Relaxed surfaces of Se2Zr2P (P63mc)

Miller indices refer to the conventional cell with roughly a = 3.7 Å, c = 18.8 Å. A slab's termination, or an adsorbate's site, needn't be the most stable one. Unless it was free, the lattice is the bulk crystal's, which may come from another functional.

A (0001) slab (2 P, 4 Se and 4 Zr atoms), relaxed in r2SCAN+D4 with the first 4 atoms held:
10
Lattice="3.7413 0 0 -1.8706 3.24 0 0 0 30.6812" pbc="T T F"
Zr 0 0 12.152
Se 0 2.16 13.759
Se 0 0 16.923
Zr 1.871 1.08 18.527
Se 0 0 7.498
Zr 0 2.16 9.103
P 1.871 1.08 10.628
P 0 2.16 20.052
Zr 0 0 21.578
Se 1.871 1.08 23.183
